Relaxed structures: SnS on GeI2

In the stack, the two sheets are strained by up to about 3% to share a cell.

The stack (Ge18I36S32Sn32), relaxed in r2SCAN+rVV10:
118
Lattice="12.6744 0 0 3.9807 21.8723 0 0 0 24.0104" pbc="T T F"
I 4.192 2.429 6.999
I 8.411 2.441 6.996
I 12.64 2.438 6.994
I 2.036 6.082 6.997
I 6.254 6.079 7.001
I 10.473 6.075 6.996
I 4.108 9.724 6.994
I 8.329 9.724 6.997
I 12.537 9.719 6.991
I 6.179 13.374 6.986
I 10.409 13.366 6.991
I 14.618 13.366 6.986
I 4.033 17.01 6.987
I 8.251 17.03 6.985
I 12.487 17.01 6.987
I 6.11 20.653 6.993
I 10.325 20.678 6.988
I 14.553 20.661 6.99
Ge 4.233 0 8.749
Ge 8.437 0.002 8.739
Ge 6.214 10.921 8.74
Ge 10.454 10.937 8.749
Ge 4.063 14.591 8.74
Ge 8.266 14.569 8.73
Ge 12.526 14.581 8.743
Ge 6.133 18.238 8.737
Ge 10.349 18.211 8.732
Ge 14.583 18.236 8.748
Ge 12.671 0.004 8.759
Ge 2.07 3.645 8.761
Ge 6.296 3.649 8.759
Ge 10.524 3.649 8.752
Ge 4.139 7.287 8.75
Ge 8.383 7.282 8.76
Ge 12.59 7.306 8.757
Ge 14.663 10.948 8.751
I 2.115 1.221 10.526
I 6.342 1.2 10.526
I 10.589 1.203 10.501
I 4.181 4.865 10.528
I 8.404 4.856 10.534
I 12.632 4.854 10.516
I 1.999 8.502 10.504
I 6.245 8.525 10.516
I 10.469 8.5 10.533
I 4.065 12.133 10.483
I 12.543 12.147 10.53
I 8.315 12.186 10.49
I 6.157 15.761 10.482
I 10.403 15.824 10.469
I 14.621 15.801 10.526
I 8.251 19.409 10.501
I 12.498 19.444 10.475
I 4.023 19.452 10.525
Sn 0.388 0.372 14.048
Sn 10.887 5.846 14.048
Sn 12.44 9.945 14.042
Sn 9.336 1.742 14.074
Sn 5.637 3.115 14.056
Sn 1.936 4.471 14.053
Sn 7.184 7.198 14.063
Sn 3.49 8.57 14.07
Sn 8.723 11.285 14.087
Sn 5.024 12.681 14.093
Sn 13.971 14.044 14.05
Sn 10.25 15.385 14.113
Sn 6.549 16.794 14.097
Sn 15.502 18.142 14.056
Sn 11.773 19.501 14.105
Sn 8.082 20.894 14.076
S 11.81 2.699 14.444
S 13.354 6.795 14.439
S 2.225 10.897 14.442
S 3.76 15.006 14.446
S 12.717 16.371 14.446
S 9.019 17.743 14.447
S 14.254 20.47 14.442
S 2.847 1.338 14.468
S 8.098 4.073 14.467
S 4.391 5.437 14.473
S 9.639 8.172 14.466
S 5.943 9.534 14.46
S 11.181 12.266 14.454
S 7.486 13.638 14.452
S 5.291 19.115 14.457
S 10.546 21.849 14.461
S 9.189 1.328 16.61
S 5.478 2.697 16.592
S 1.762 4.064 16.593
S 10.725 5.43 16.585
S 7.016 6.797 16.603
S 3.301 8.167 16.609
S 12.266 9.53 16.581
S 8.557 10.901 16.629
S 4.842 12.264 16.627
S 13.808 13.631 16.59
S 6.38 16.367 16.627
S 15.345 17.733 16.596
S 11.632 19.103 16.644
S 7.922 20.469 16.608
S 4.209 21.836 16.589
S 10.098 15.003 16.654
Sn 6.728 0.379 17.001
Sn 3.015 1.746 17.002
Sn 11.977 3.109 16.989
Sn 8.268 4.481 17.005
Sn 4.555 5.844 17.008
Sn 13.516 7.211 16.985
Sn 9.811 8.576 17.004
Sn 6.099 9.939 17.002
Sn 2.381 11.309 16.989
Sn 11.35 12.674 16.998
Sn 7.632 14.039 16.998
Sn 3.917 15.413 16.991
Sn 12.886 16.775 16.993
Sn 9.169 18.146 16.993
Sn 5.456 19.516 16.998
Sn 14.426 20.878 16.985
